Relaxed point defects in PbSr2Ca3S6 (C2/m)

Each is one defect in a periodic cell, named by the atoms that it adds and removes. Nearby atoms may have rearranged, and its site needn't be the most stable one. Unless it was free, the lattice is the bulk crystal's, which may come from another functional.

Ca in place of one S atom (Ca13Pb4S23Sr8, charge +3, atomic moments summing to 0.2 μB), loosely relaxed in r2SCAN+rVV10:
48
Lattice="-5.9479 -6.1808 6.7681 5.9479 -6.1808 -6.7681 8.3275 -6.1808 6.7681" pbc="T T T"
Ca 8.374 -8.215 -3.355
Ca 4.823 -6.202 -3.43
S 2.38 -6.191 -1.933
S 2.335 -10.289 -1.769
S 5.954 -8.235 -1.79
S 9.647 -10.171 -1.693
Sr 3.594 -8.245 -0.061
Pb 3.519 -12.381 0.04
Sr 7.147 -10.305 -0.038
Sr 3.542 -4.181 0.027
Pb 10.754 -12.386 0.058
S 1.242 -12.356 1.743
S 8.3 -12.385 1.739
S 4.713 -10.297 1.721
S 8.339 -8.251 1.747
S 11.961 -10.294 1.783
S 4.749 -6.22 1.766
S 1.244 -4.152 1.891
Ca 0.283 -6.598 2.123
Ca 5.871 -12.397 3.242
Ca 9.501 -10.312 3.244
Ca 9.531 -14.474 3.263
Ca 5.966 -8.239 3.325
Ca 2.445 -10.411 3.439
Ca -1.264 -4.027 3.499
Ca -1.54 -8.462 3.694
Ca 2.821 -6.032 3.704
S 0.14 -6.302 4.799
S 7.15 -14.425 4.856
S 7.134 -10.354 4.862
S 0.004 -10.342 4.945
S 3.62 -12.374 4.994
S 3.626 -8.322 4.973
S 7.119 -6.214 4.978
S -3.754 -8.335 5.066
Pb 8.333 -12.365 6.03
Sr 8.307 -16.544 6.704
Sr 1.211 -8.304 6.732
Sr 4.82 -14.369 6.814
Pb 1.251 -12.397 6.757
Sr 4.789 -10.356 6.787
Sr 8.281 -8.286 6.81
S 2.409 -10.354 8.525
S -1.2 -8.294 8.501
S 5.965 -8.276 8.556
S 5.989 -12.411 8.69
Ca 0.052 -10.335 10.09
Ca 3.522 -12.393 10.18

Ca in place of one S atom (Ca13Pb4S23Sr8, charge +1, atomic moments summing to 0.3 μB), loosely relaxed in r2SCAN+rVV10:
48
Lattice="-5.9479 -6.1808 6.7681 5.9479 -6.1808 -6.7681 8.3275 -6.1808 6.7681" pbc="T T T"
Ca 4.903 -6.205 -3.442
Ca 8.394 -8.211 -3.344
S 2.719 -6.209 -1.901
S 2.334 -10.277 -1.755
S 5.987 -8.259 -1.766
S 9.597 -10.225 -1.695
Pb 3.544 -12.386 0.036
Pb 10.76 -12.381 0.044
Sr 7.141 -10.323 -0.02
Sr 3.567 -8.239 -0.015
Sr 3.545 -4.19 0.043
S 1.284 -12.351 1.74
S 8.32 -12.394 1.676
S 4.736 -10.326 1.747
S 11.937 -10.305 1.811
S 8.342 -8.281 1.775
Ca 0.202 -6.508 1.825
S 4.724 -6.225 1.784
S 1.259 -4.086 1.933
Ca 9.507 -14.416 3.307
Ca 5.983 -12.391 3.342
Ca 5.947 -8.216 3.345
Ca 2.436 -10.352 3.423
Ca 9.458 -10.411 3.355
Ca -1.265 -4.033 3.505
Ca -1.469 -8.441 3.654
Ca 2.703 -6.074 3.652
S 0.092 -6.287 4.746
S 6.994 -14.668 4.875
S 6.978 -10.127 4.943
S 3.616 -12.36 5.001
S 0.039 -10.333 4.969
S 3.592 -8.29 4.996
S 7.142 -6.202 5
S -3.711 -8.346 5.068
Pb 8.419 -12.485 5.608
Sr 8.308 -16.482 6.748
Sr 1.192 -8.283 6.729
Sr 4.825 -14.393 6.83
Pb 1.251 -12.397 6.774
Sr 4.798 -10.341 6.812
Sr 8.279 -8.305 6.815
S 2.397 -10.334 8.534
S -1.186 -8.264 8.516
S 5.961 -8.266 8.583
S 5.895 -12.396 8.741
Ca 0.012 -10.392 10.078
Ca 3.512 -12.394 10.202

Ca in place of one S atom (Ca13Pb4S23Sr8, charge -1, atomic moments summing to 0.4 μB), loosely relaxed in r2SCAN+rVV10:
48
Lattice="-5.9479 -6.1808 6.7681 5.9479 -6.1808 -6.7681 8.3275 -6.1808 6.7681" pbc="T T T"
Ca 4.533 -6.181 -3.668
Ca 8.583 -8.583 -3.64
S 2.381 -10.188 -1.972
S 5.917 -8.366 -1.928
S 2.415 -6.182 -1.879
S 9.566 -10.357 -1.813
Sr 7.11 -10.346 -0.122
Sr 3.597 -8.319 -0.144
Sr 3.598 -4.043 -0.144
Pb 7.137 -6.181 0.64
Pb 1.51 -12.362 1.542
S 11.904 -10.248 1.646
S 1.213 -8.128 1.641
S 1.213 -4.233 1.641
S 8.381 -12.363 1.655
S 4.919 -10.157 1.714
S 8.385 -8.242 1.771
S 4.733 -6.181 1.786
Ca 2.633 -9.961 3.127
Ca 5.949 -12.362 3.156
Ca 9.542 -14.381 3.305
Ca 9.54 -10.347 3.303
Ca -1.197 -8.158 3.31
Ca 2.34 -6.182 3.332
Ca -1.195 -4.204 3.309
Ca 5.992 -8.251 3.375
Ca 1.31 -12.362 4.517
S 7.131 -14.377 4.831
S 7.131 -10.348 4.831
S -0.032 -10.179 4.839
S -3.568 -8.358 4.794
S 7.179 -6.182 4.848
S 3.824 -12.363 4.921
S 0.066 -6.182 4.852
S 3.617 -8.188 4.954
Sr 8.36 -16.37 6.568
Sr 8.36 -8.354 6.567
Sr 1.161 -8.199 6.646
Sr 4.804 -14.422 6.675
Pb 8.347 -12.362 6.666
Sr 4.804 -10.303 6.675
Pb 4.834 -6.182 6.672
S 5.948 -12.361 8.448
S 5.957 -8.296 8.415
S 2.437 -10.301 8.541
S -1.029 -8.387 8.482
Ca 0.043 -10.292 10.143
Ca 3.727 -12.363 10.243

Pb in place of one S atom (Ca12Pb5S23Sr8, charge -2), relaxed in r2SCAN+rVV10:
48
Lattice="-5.9479 -6.1808 6.7681 5.9479 -6.1808 -6.7681 8.3275 -6.1808 6.7681" pbc="T T T"
Ca 8.406 -8.307 -3.323
Ca 4.665 -6.181 -3.328
S 2.339 -10.244 -1.878
S 2.341 -6.182 -1.755
S 9.549 -10.335 -1.747
S 5.918 -8.286 -1.744
Pb 10.759 -12.362 0.033
Sr 7.098 -10.342 -0.018
Sr 3.547 -8.306 0.002
Pb 7.124 -6.181 -0.047
Sr 3.547 -4.056 0.002
Pb 3.419 -12.356 0.113
Pb 0.027 -6.183 0.063
S 4.753 -6.181 1.736
Pb 1.15 -12.362 1.816
S 8.315 -12.363 1.775
S 11.862 -10.26 1.802
S 1.188 -8.201 1.762
S 8.324 -8.242 1.758
S 1.186 -4.163 1.762
S 4.825 -10.22 1.852
Ca 2.432 -6.181 3.343
Ca 9.489 -14.404 3.364
Ca 5.906 -12.364 3.362
Ca 9.489 -10.322 3.363
Ca 2.458 -10.236 3.446
Ca -1.173 -8.206 3.404
Ca 5.959 -8.205 3.366
Ca -1.174 -4.158 3.405
S 0.179 -6.185 4.84
S 7.09 -14.402 4.924
S 7.091 -10.325 4.924
S -3.607 -8.3 4.89
S 7.121 -6.181 4.921
S 3.617 -12.363 5.047
S -0.03 -10.259 5.025
S 3.603 -8.209 5.022
Sr 8.288 -16.403 6.682
Sr 8.288 -8.321 6.682
Sr 4.765 -14.425 6.78
Sr 4.765 -10.301 6.78
Sr 1.151 -8.205 6.751
S 2.377 -10.303 8.528
S 5.936 -12.362 8.572
S -1.123 -8.323 8.616
S 5.914 -8.282 8.57
Ca 0.009 -10.337 10.133
Ca 3.57 -12.363 10.158

Pb in place of one S atom (Ca12Pb5S23Sr8, charge -1, atomic moments summing to 0.4 μB), loosely relaxed in r2SCAN+rVV10:
48
Lattice="-5.9479 -6.1808 6.7681 5.9479 -6.1808 -6.7681 8.3275 -6.1808 6.7681" pbc="T T T"
Ca 8.386 -8.377 -3.332
Ca 4.637 -6.181 -3.303
S 2.352 -10.267 -1.848
S 9.553 -10.334 -1.753
S 5.924 -8.282 -1.751
S 2.333 -6.182 -1.758
Pb 3.483 -12.356 0.043
Pb 10.742 -12.362 0.042
Sr 7.111 -10.346 -0.01
Sr 3.549 -8.282 0.001
Pb 7.125 -6.181 -0.04
Sr 3.549 -4.08 0
Pb 0.014 -6.183 0.052
Pb 1.187 -12.362 1.805
S 8.318 -12.363 1.787
S 11.873 -10.262 1.797
S 4.799 -10.239 1.831
S 1.189 -8.186 1.764
S 8.32 -8.247 1.77
S 4.766 -6.181 1.754
S 1.187 -4.178 1.763
Ca 9.492 -14.41 3.367
Ca 5.911 -12.364 3.36
Ca 9.492 -10.316 3.366
Ca 2.437 -10.167 3.437
Ca -1.175 -8.202 3.399
Ca 5.963 -8.207 3.375
Ca 2.432 -6.182 3.356
Ca -1.176 -4.162 3.399
S 7.09 -14.406 4.934
S 7.092 -10.32 4.935
S -3.595 -8.275 4.921
S 0.165 -6.185 4.853
S 3.558 -12.363 4.964
S -0.023 -10.264 5.017
S 3.605 -8.211 5.017
S 7.154 -6.181 4.977
Sr 8.298 -16.372 6.698
Sr 8.299 -8.351 6.7
Sr 4.744 -14.409 6.769
Sr 4.744 -10.317 6.768
Sr 1.165 -8.2 6.759
S 2.374 -10.297 8.538
S 5.929 -12.362 8.56
S -1.148 -8.305 8.595
S 5.924 -8.281 8.564
Ca 0.015 -10.336 10.141
Ca 3.568 -12.362 10.152

Pb in place of one Ca atom (Ca23Pb9S48Sr16, charge +1, atomic moments summing to 0.7 μB), relaxed in r2SCAN+rVV10:
96
Lattice="14.2754 0 0 -2.3791 12.3616 6.7681 -2.3791 -12.3616 6.7681" pbc="T T T"
S 11.89 -2.094 1.79
S 4.758 -2.049 1.785
S 1.185 0 1.788
S 8.329 0 1.786
S 4.757 2.049 1.785
S 11.89 2.094 1.79
Ca 2.379 -6.178 3.388
Ca -1.19 -4.171 3.384
Ca 5.947 -4.14 3.384
Ca 2.397 -2.063 3.392
Ca 9.499 -2.063 3.376
Pb -1.19 0 3.384
Ca 5.948 0 3.384
Ca 2.396 2.063 3.392
Ca 9.498 2.063 3.376
Ca 5.948 4.14 3.384
Ca -1.19 4.171 3.384
Ca 2.379 6.178 3.387
S 3.567 -8.25 4.975
S 10.702 -8.244 4.974
S 0.009 -6.187 4.987
S 7.144 -6.176 4.98
S 3.566 -4.113 4.98
S 10.705 -4.11 4.977
S 0.005 -2.094 4.978
S 7.138 -2.05 4.983
S 3.567 0 4.983
S 10.71 0 4.98
S 7.137 2.049 4.983
S 0.005 2.094 4.978
S 3.566 4.113 4.98
S 10.705 4.109 4.977
S 0.009 6.187 4.987
S 7.144 6.176 4.98
S 10.701 8.243 4.974
S 3.567 8.25 4.975
Sr 4.756 -10.294 6.773
Sr 11.889 -10.283 6.758
Sr 1.189 -8.253 6.769
Sr 8.318 -8.225 6.753
Pb -2.38 -6.181 6.768
Pb 4.758 -6.181 6.768
Sr 1.198 -4.136 6.783
Sr 8.327 -4.109 6.768
Sr -2.373 -2.079 6.778
Sr 4.76 -2.068 6.763
Pb 1.205 0 6.797
Pb 8.322 0 6.781
Sr -2.373 2.079 6.779
Sr 4.76 2.068 6.764
Sr 1.198 4.136 6.783
Sr 8.327 4.109 6.768
Pb -2.38 6.181 6.768
Pb 4.758 6.181 6.768
Sr 8.318 8.226 6.753
Sr 1.189 8.253 6.769
Sr 4.756 10.294 6.773
Sr 11.889 10.283 6.758
S 9.507 -6.175 8.549
S -1.194 0 8.548
S 5.982 0 8.527
S 9.507 6.175 8.549
S -1.189 -8.252 8.559
S 5.95 -8.249 8.556
S 2.372 -6.186 8.556
S -1.186 -4.118 8.562
S 5.949 -4.111 8.561
S 9.518 -2.053 8.555
S 2.378 -2.05 8.557
S 2.378 2.05 8.557
S 9.519 2.053 8.555
S -1.185 4.118 8.562
S 5.949 4.111 8.561
S 2.372 6.186 8.556
S 5.95 8.249 8.556
S -1.189 8.252 8.559
Ca 7.136 -6.184 10.149
Ca 7.137 6.184 10.149
Ca -3.569 -4.142 10.152
Ca 3.568 -4.147 10.152
Ca -0.009 -2.048 10.153
Ca 7.146 -2.048 10.152
Ca -3.569 0 10.152
Ca 3.568 0 10.152
Ca -0.009 2.048 10.152
Ca 7.146 2.048 10.152
Ca -3.569 4.142 10.152
Ca 3.569 4.147 10.152
S -2.382 -2.053 11.749
S 4.759 -2.05 11.747
S 4.759 2.05 11.748
S -2.381 2.053 11.749
S 1.155 0 11.777
S 8.331 0 11.756
Pb -1.185 0 13.524
Pb 5.932 0 13.508

Pb in place of one Ca atom (Ca23Pb9S48Sr16, charge +2), relaxed in r2SCAN+rVV10:
96
Lattice="14.2754 0 0 -2.3791 12.3616 6.7681 -2.3791 -12.3616 6.7681" pbc="T T T"
S 4.755 -2.05 1.778
S 11.925 -2.041 1.835
S 1.08 0.002 1.849
S 8.328 0.001 1.78
S 11.925 2.042 1.835
S 4.755 2.05 1.78
Ca 9.51 -6.184 3.388
Ca -1.189 -4.178 3.382
Ca 5.949 -4.142 3.382
Ca 2.409 -2.065 3.389
Ca 9.486 -2.067 3.375
Pb -1.19 0.001 3.384
Ca 5.948 0.001 3.384
Ca 2.41 2.068 3.392
Ca 9.487 2.066 3.378
Ca 5.947 4.143 3.385
Ca -1.191 4.177 3.385
Ca 9.507 6.185 3.392
S -0.029 -2.04 4.931
S 10.816 -0.001 4.918
S -0.028 2.042 4.933
S 3.575 -8.247 4.971
S 10.705 -8.242 4.976
S 0.014 -6.177 4.978
S 7.134 -6.185 4.976
S 3.56 -4.115 4.975
S 10.702 -4.11 4.974
S 7.141 -2.049 4.987
S 3.568 0.001 4.988
S 7.141 2.051 4.989
S 3.559 4.118 4.978
S 10.7 4.112 4.976
S 0.012 6.177 4.98
S 7.131 6.186 4.978
S 3.573 8.248 4.974
S 10.704 8.244 4.978
Sr 11.895 -10.273 6.744
Sr 8.323 -8.224 6.75
Sr 8.321 8.224 6.749
Sr 11.896 10.275 6.744
Sr 4.753 -10.289 6.776
Sr 1.199 -8.236 6.771
Pb -2.379 -6.18 6.767
Pb 4.759 -6.18 6.768
Sr 1.194 -4.135 6.785
Sr 8.318 -4.125 6.765
Sr -2.378 -2.088 6.792
Sr 4.764 -2.071 6.759
Pb 1.223 0 6.826
Pb 8.323 0.001 6.784
Sr -2.38 2.088 6.791
Sr 4.763 2.074 6.757
Sr 1.196 4.139 6.786
Sr 8.317 4.128 6.764
Pb -2.379 6.181 6.768
Pb 4.758 6.181 6.768
Sr 1.2 8.234 6.771
Sr 4.754 10.289 6.778
S 6.029 0.002 8.5
S -1.185 -8.251 8.562
S 5.957 -8.246 8.56
S 2.383 -6.175 8.559
S 9.503 -6.184 8.557
S -1.188 -4.119 8.559
S 5.942 -4.113 8.565
S 9.513 -2.057 8.551
S 2.381 -2.042 8.561
S -1.192 0.001 8.551
S 2.381 2.043 8.559
S 9.512 2.059 8.551
S -1.187 4.119 8.557
S 5.944 4.115 8.562
S 2.385 6.177 8.557
S 9.504 6.186 8.555
S 5.957 8.245 8.557
S -1.184 8.251 8.559
Ca 0.006 -6.177 10.148
Ca 3.57 4.147 10.15
Ca 0.01 6.178 10.143
Ca -3.569 -4.143 10.153
Ca 3.568 -4.146 10.154
Ca -0.015 -2.059 10.152
Ca 7.153 -2.056 10.152
Ca -3.569 0 10.152
Ca 3.569 0.001 10.152
Ca -0.015 2.058 10.152
Ca 7.153 2.06 10.151
Ca -3.569 4.145 10.151
S 4.756 -2.042 11.744
S 4.757 2.043 11.743
S -2.374 -2.058 11.753
S 1.108 -0.002 11.803
S 8.33 0.001 11.752
S -2.375 2.058 11.752
Pb -1.185 0.001 13.52
Pb 5.915 0 13.477

Pb in place of one Sr atom (Ca24Pb9S48Sr15, charge +1, atomic moments summing to 0.7 μB), relaxed in r2SCAN+rVV10:
96
Lattice="14.2754 0 0 -2.3791 12.3616 6.7681 -2.3791 -12.3616 6.7681" pbc="T T T"
Pb 3.575 -0.001 0.001
S 11.895 -2.058 1.789
S 4.749 -2.042 1.776
S 1.168 0.034 1.778
S 8.347 0.006 1.773
S 4.76 2.057 1.786
S 11.937 2.065 1.779
Ca 2.382 -6.178 3.385
Ca -1.187 -4.141 3.381
Ca 5.948 -4.143 3.386
Ca 2.386 -2.056 3.395
Ca 9.519 -2.041 3.387
Ca -1.193 0.001 3.394
Ca 5.951 0.003 3.386
Ca 2.385 2.036 3.396
Ca 9.501 2.047 3.395
Ca -1.185 4.143 3.395
Ca 5.951 4.143 3.384
Ca 2.396 6.191 3.395
S 10.722 -8.278 4.988
S 3.562 -8.246 4.977
S -0.002 -6.181 4.988
S 7.147 -6.185 4.982
S 3.571 -4.114 4.975
S 10.711 -4.142 4.992
S 0.001 -2.064 4.971
S 7.135 -2.067 4.968
S 3.577 -0.004 4.979
S 10.71 0.003 4.979
S 0.001 2.065 4.981
S 7.132 2.065 4.973
S 3.564 4.116 4.969
S 10.705 4.113 4.967
S 0.014 6.178 4.979
S 7.143 6.184 4.98
S 3.571 8.249 4.976
S 10.708 8.252 4.982
Pb -2.378 -10.293 6.768
Sr 4.76 -10.288 6.768
Sr 1.187 -8.246 6.767
Sr 8.331 -8.246 6.769
Pb -2.378 -6.172 6.768
Pb 4.759 -6.186 6.768
Sr 1.201 -4.119 6.765
Sr 8.319 -4.119 6.771
Sr -2.379 -2.06 6.768
Sr 4.759 -2.064 6.768
Pb 1.194 0.001 6.769
Pb 8.324 0.001 6.767
Sr -2.378 2.067 6.768
Sr 4.759 2.064 6.768
Sr 1.194 4.118 6.773
Sr 8.325 4.118 6.764
Pb -2.378 6.184 6.768
Pb 4.759 6.184 6.768
Sr 1.189 8.24 6.766
Sr 8.33 8.24 6.77
Sr -2.378 10.31 6.769
Sr 4.76 10.301 6.768
Pb 8.322 12.36 6.767
S -1.202 -8.278 8.548
S 9.521 -6.181 8.549
S -1.192 -4.141 8.544
S 5.957 -8.246 8.559
S 2.372 -6.185 8.554
S 5.948 -4.114 8.562
S 2.384 -2.067 8.568
S 9.517 -2.063 8.565
S -1.191 0.004 8.557
S 5.942 -0.003 8.558
S 2.387 2.065 8.563
S 9.518 2.065 8.556
S -1.187 4.113 8.569
S 5.955 4.116 8.567
S 2.375 6.184 8.556
S 9.505 6.178 8.557
S 5.948 8.249 8.56
S -1.189 8.251 8.555
Ca 7.133 -2.056 10.141
Ca 0 -2.041 10.15
Ca -3.564 0.001 10.143
Ca 0.018 2.047 10.141
Ca 7.134 2.036 10.141
Ca 10.704 4.143 10.142
Ca 7.123 6.191 10.142
Ca 7.137 -6.178 10.151
Ca -3.57 -4.141 10.155
Ca 3.571 -4.143 10.151
Ca 3.568 0.003 10.15
Ca 3.568 4.143 10.153
S -2.375 -2.058 11.748
S 4.77 -2.043 11.76
S 1.171 0.006 11.764
S 8.351 0.034 11.759
S -2.417 2.065 11.757
S 4.759 2.058 11.75
